Relaxed point defects in TiTaCN (P63mc)

Each is one defect in a periodic cell, named by the atoms that it adds and removes. Nearby atoms may have rearranged, and its site needn't be the most stable one. Unless it was free, the lattice is the bulk crystal's, which may come from another functional.

Cu in place of one Ti atom (C24CuN24Ta24Ti23), relaxed in r2SCAN:
96
Lattice="0 0 10.3524 9.0928 5.2497 0 -9.0928 5.2497 0" pbc="T T T"
Ti -4.548 2.626 0.063
Ti -1.491 2.575 0.064
Ti 1.491 2.575 0.064
Ti 4.548 2.626 0.063
Ti -3.031 5.25 0.063
Ti 0 5.248 0.063
Ti 3.031 5.25 0.063
Ti -6.118 5.254 0.064
Ti 6.118 5.254 0.064
Ti -1.484 7.921 0.064
Ti 1.484 7.921 0.064
Cu 0 0 0.268
C -6.073 3.506 1.246
C -3.031 3.5 1.244
C 0 3.487 1.246
C 3.031 3.5 1.244
C 6.073 3.506 1.246
C -4.547 6.125 1.244
C -1.515 6.125 1.244
C 1.515 6.125 1.244
C 4.547 6.125 1.244
C -1.543 0.891 1.274
C 1.543 0.891 1.274
C 0 8.717 1.274
Ta 0 1.744 2.574
Ta -3.057 1.765 2.585
Ta 3.057 1.765 2.585
Ta -7.583 4.378 2.574
Ta -4.548 4.375 2.57
Ta -1.514 4.373 2.57
Ta 1.514 4.373 2.57
Ta 4.548 4.375 2.57
Ta 7.583 4.378 2.574
Ta -3.03 7.001 2.57
Ta 0 6.969 2.585
Ta 3.03 7.001 2.57
N -1.522 0.879 3.971
N 1.522 0.879 3.971
N -6.066 3.502 3.968
N -3.034 3.503 3.969
N 0 3.495 3.968
N 3.034 3.503 3.969
N 6.066 3.502 3.968
N -4.542 6.125 3.969
N -1.517 6.12 3.969
N 1.517 6.12 3.969
N 4.542 6.125 3.969
N 0 8.742 3.971
Ti 0 0 5.249
Ti -4.544 2.624 5.24
Ti -1.515 2.623 5.242
Ti 1.515 2.623 5.242
Ti 4.544 2.624 5.24
Ti -3.031 5.25 5.23
Ti 3.031 5.25 5.23
Ti -6.064 5.25 5.242
Ti 0 5.252 5.24
Ti 6.064 5.25 5.242
Ti -1.514 7.876 5.242
Ti 1.514 7.876 5.242
C -3.024 1.746 6.423
C 3.024 1.746 6.423
C 0 1.753 6.42
C -7.575 4.373 6.42
C -4.54 4.374 6.414
C -1.518 4.381 6.414
C 1.518 4.381 6.414
C 4.54 4.374 6.414
C 7.575 4.373 6.42
C -3.035 6.994 6.414
C 0 7.008 6.423
C 3.035 6.994 6.414
Ta -6.044 3.489 7.736
Ta -3.025 3.501 7.745
Ta 0 3.521 7.736
Ta 3.025 3.501 7.745
Ta 6.044 3.489 7.736
Ta -4.549 6.119 7.745
Ta -1.519 6.129 7.745
Ta 1.519 6.129 7.745
Ta 4.549 6.119 7.745
Ta -1.506 0.869 7.763
Ta 1.506 0.869 7.763
Ta 0 8.761 7.763
N -3.022 1.745 9.14
N 3.022 1.745 9.14
N 0 1.823 9.083
N -7.514 4.338 9.083
N 7.514 4.338 9.083
N -4.535 4.369 9.132
N -1.516 4.387 9.132
N 1.516 4.387 9.132
N 4.535 4.369 9.132
N -3.041 6.993 9.132
N 0 7.01 9.14
N 3.041 6.993 9.132

Cu in place of one Ta atom (C24CuN24Ta23Ti24), relaxed in r2SCAN:
96
Lattice="0 0 10.3524 9.0928 5.2497 0 -9.0928 5.2497 0" pbc="T T T"
Ti -6.041 5.238 0.025
Ti 6.041 5.238 0.025
Ti 0 5.274 0.025
Ti 0 0.009 0.083
Ti -1.507 2.62 0.083
Ti 1.507 2.62 0.083
Ti -3.024 5.247 0.069
Ti 3.024 5.247 0.069
Ti -4.552 7.87 0.069
Ti -1.517 7.882 0.069
Ti 1.517 7.882 0.069
Ti 4.552 7.87 0.069
C -6.058 3.504 1.248
C 6.058 3.504 1.248
C 0 3.551 1.242
C -7.533 6.099 1.242
C -4.548 6.119 1.248
C -1.51 6.126 1.248
C 1.51 6.126 1.248
C 4.548 6.119 1.248
C 7.533 6.099 1.242
C -3.013 3.489 1.264
C 3.013 3.489 1.264
C 0 8.771 1.264
Cu 0 1.75 2.129
Ta -7.549 4.39 2.582
Ta -4.536 4.369 2.577
Ta -1.488 4.391 2.582
Ta 1.488 4.391 2.582
Ta 4.536 4.369 2.577
Ta 7.549 4.39 2.582
Ta -6.061 6.968 2.582
Ta -3.031 7 2.576
Ta 0 7.012 2.577
Ta 3.031 7 2.576
Ta 6.061 6.968 2.582
N -6.051 3.494 3.974
N -3.016 3.491 3.959
N 3.016 3.491 3.959
N 6.051 3.494 3.974
N 0 3.587 4.018
N -7.502 6.081 4.018
N -4.535 6.118 3.974
N -1.515 6.138 3.974
N 1.515 6.138 3.974
N 4.535 6.118 3.974
N 7.502 6.081 4.018
N 0 8.767 3.959
Ti 0 0.029 5.191
Ti -1.49 2.61 5.191
Ti 1.49 2.61 5.191
Ti -4.54 2.621 5.253
Ti 4.54 2.621 5.253
Ti -6.058 5.248 5.265
Ti -3.025 5.246 5.253
Ti 3.025 5.246 5.253
Ti 6.058 5.248 5.265
Ti 0 5.254 5.265
Ti -1.515 7.882 5.253
Ti 1.515 7.882 5.253
C -3.027 1.748 6.427
C 0 1.75 6.416
C 3.027 1.748 6.427
C -7.578 4.379 6.427
C -4.528 4.364 6.436
C -1.512 4.372 6.427
C 1.512 4.372 6.427
C 4.528 4.364 6.436
C 7.578 4.379 6.427
C -3.031 7 6.429
C 0 7.021 6.436
C 3.031 7 6.429
Ta -1.512 0.877 7.749
Ta 1.512 0.877 7.749
Ta 0 3.496 7.749
Ta -6.055 3.495 7.755
Ta -3.018 3.492 7.753
Ta 3.018 3.492 7.753
Ta 6.055 3.495 7.755
Ta -4.539 6.121 7.755
Ta -1.516 6.133 7.755
Ta 1.516 6.133 7.755
Ta 4.539 6.121 7.755
Ta 0 8.764 7.753
N 0 1.75 9.142
N -7.573 4.375 9.145
N -4.532 4.367 9.148
N -1.513 4.379 9.145
N 1.513 4.379 9.145
N 4.532 4.367 9.148
N 7.573 4.375 9.145
N -6.06 6.996 9.145
N 0 7.016 9.148
N 6.06 6.996 9.145
N -3.031 7 9.151
N 3.031 7 9.151

Cu in place of one C atom (C23CuN24Ta24Ti24), relaxed in r2SCAN:
96
Lattice="0 0 10.3524 9.0928 5.2497 0 -9.0928 5.2497 0" pbc="T T T"
Ti -1.502 2.617 0.083
Ti 4.533 2.617 0.083
Ti -3.01 5.253 0.073
Ti -0.013 5.267 0.073
Ti 3.044 5.267 0.073
Ti 6.041 5.253 0.073
Ti -1.523 7.855 0.073
Ti 1.515 7.89 0.083
Ti 4.554 7.855 0.073
Cu 1.515 0.875 1.167
C -0.004 3.504 1.248
C 3.035 3.504 1.248
C -4.541 6.126 1.248
C 7.572 6.126 1.248
C -0.001 8.744 1.248
C 3.032 8.744 1.248
C -3.033 3.501 1.253
C 6.064 3.501 1.253
C -1.515 6.125 1.254
C 1.515 6.123 1.253
C 4.546 6.125 1.254
Ta -4.554 4.379 2.568
Ta -1.525 4.384 2.581
Ta 1.515 4.365 2.568
Ta 4.556 4.384 2.581
Ta 7.585 4.379 2.568
Ta -3.018 7.004 2.581
Ta -0.003 6.986 2.581
Ta 3.034 6.986 2.581
Ta 6.049 7.004 2.581
Ta -0.099 1.807 2.659
Ta 3.13 1.807 2.659
Ta 1.515 9.51 2.659
N 1.515 0.875 3.958
N -3.042 3.506 3.972
N -0.01 3.525 3.991
N 3.041 3.525 3.991
N 6.073 3.506 3.972
N -4.52 6.121 3.991
N -1.515 6.125 3.976
N 1.515 6.112 3.972
N 4.546 6.125 3.976
N 7.55 6.121 3.991
N -0.017 8.728 3.991
N 3.048 8.728 3.991
Ti 0.01 0.006 5.222
Ti -1.527 2.631 5.25
Ti 1.515 2.614 5.222
Ti 4.558 2.631 5.25
Ti -0.002 5.239 5.245
Ti 3.033 5.239 5.245
Ti -6.072 5.255 5.222
Ti -3.04 5.257 5.245
Ti 6.071 5.257 5.245
Ti -1.505 7.879 5.245
Ti 1.515 7.862 5.25
Ti 4.536 7.879 5.245
C 0.003 1.748 6.422
C 3.028 1.748 6.422
C -3.036 1.752 6.428
C -7.577 4.378 6.422
C -4.553 4.378 6.421
C -1.52 4.378 6.428
C 1.515 4.368 6.421
C 4.551 4.378 6.428
C 7.584 4.378 6.421
C -3.026 7.002 6.428
C 0 6.994 6.428
C 3.031 6.994 6.428
Ta -1.518 0.878 7.743
Ta -0.004 3.501 7.743
Ta 3.035 3.501 7.743
Ta -4.544 6.128 7.743
Ta -1.515 6.125 7.749
Ta 4.546 6.125 7.749
Ta 0.001 8.745 7.743
Ta 3.03 8.745 7.743
Ta 1.515 0.875 7.751
Ta -3.023 3.495 7.751
Ta 6.054 3.495 7.751
Ta 1.515 6.134 7.751
N -0.019 1.761 9.132
N 3.05 1.761 9.132
N -4.503 4.35 9.122
N 7.534 4.35 9.122
N -1.514 4.378 9.146
N 1.515 4.425 9.122
N 4.545 4.378 9.146
N -3.029 6.997 9.146
N -0.004 7 9.146
N 3.035 7 9.146
N 6.06 6.997 9.146
N 1.515 9.602 9.132
Ti 1.515 2.78 10.255
Ti -5.928 5.172 10.255
Ti 8.959 5.172 10.255

Cu in place of one N atom (C24CuN23Ta24Ti24), relaxed in r2SCAN:
96
Lattice="0 0 10.3524 9.0928 5.2497 0 -9.0928 5.2497 0" pbc="T T T"
Ti 0.015 0.009 0.078
Ti -4.553 2.629 0.054
Ti -1.523 2.632 0.054
Ti 1.518 2.612 0.078
Ti 4.559 2.632 0.054
Ti 0 5.242 0.054
Ti 3.036 5.242 0.054
Ti -6.072 5.258 0.078
Ti -3.035 5.258 0.054
Ti 6.071 5.258 0.054
Ti -1.503 7.879 0.054
Ti 1.518 7.864 0.054
C -3.037 3.506 1.244
C -0.003 3.525 1.227
C 3.039 3.525 1.227
C 6.073 3.506 1.244
C -4.521 6.119 1.228
C -1.513 6.126 1.23
C 1.518 6.116 1.244
C 4.549 6.126 1.23
C 7.557 6.119 1.227
C -0.015 8.735 1.227
C 3.051 8.735 1.227
C 1.518 0.876 1.312
Ta -0.103 1.812 2.523
Ta 3.139 1.812 2.523
Ta 1.518 9.504 2.523
Ta -4.544 4.377 2.571
Ta -1.525 4.392 2.569
Ta 1.518 4.376 2.571
Ta 4.561 4.392 2.569
Ta 7.58 4.377 2.571
Ta -3.009 7.004 2.569
Ta -0.005 6.983 2.569
Ta 3.041 6.983 2.569
Ta 6.045 7.004 2.569
Cu 1.518 0.876 4.012
N -3.033 3.504 3.964
N -0.02 3.534 3.967
N 3.056 3.534 3.967
N 6.07 3.504 3.964
N -4.504 6.13 3.967
N -1.513 6.126 3.966
N 1.518 6.12 3.964
N 4.549 6.126 3.966
N 7.54 6.13 3.967
N -0.014 8.715 3.967
N 3.051 8.715 3.967
Ti -1.49 2.613 5.249
Ti 4.527 2.613 5.249
Ti -3.006 5.251 5.24
Ti -0.009 5.271 5.24
Ti 3.045 5.271 5.24
Ti 6.042 5.251 5.24
Ti -1.524 7.856 5.24
Ti 1.518 7.902 5.249
Ti 4.56 7.856 5.24
Ti 1.518 2.784 5.3
Ti -5.923 5.173 5.3
Ti 8.959 5.172 5.3
C -3.026 1.75 6.427
C -0.001 1.753 6.418
C 3.037 1.753 6.418
C -7.575 4.372 6.418
C -4.51 4.357 6.45
C -1.51 4.375 6.427
C 1.518 4.415 6.45
C 4.546 4.375 6.427
C 7.546 4.357 6.45
C -3.031 6.999 6.427
C 0.003 7.004 6.427
C 3.034 7.004 6.427
Ta 1.518 0.876 7.728
Ta -1.515 0.875 7.759
Ta -6.057 3.5 7.759
Ta -3.015 3.494 7.755
Ta 0.003 3.504 7.759
Ta 3.033 3.504 7.759
Ta 6.051 3.494 7.754
Ta -4.542 6.125 7.759
Ta -1.513 6.126 7.752
Ta 1.518 6.142 7.755
Ta 4.549 6.126 7.752
Ta 0 8.75 7.759
N 0.008 1.748 9.142
N 3.028 1.748 9.142
N -3.03 1.753 9.139
N -7.575 4.382 9.142
N -4.547 4.378 9.148
N -1.515 4.377 9.139
N 1.518 4.372 9.148
N 4.551 4.377 9.139
N 7.583 4.378 9.148
N -3.027 7.002 9.139
N 0.003 6.999 9.139
N 3.033 6.999 9.139
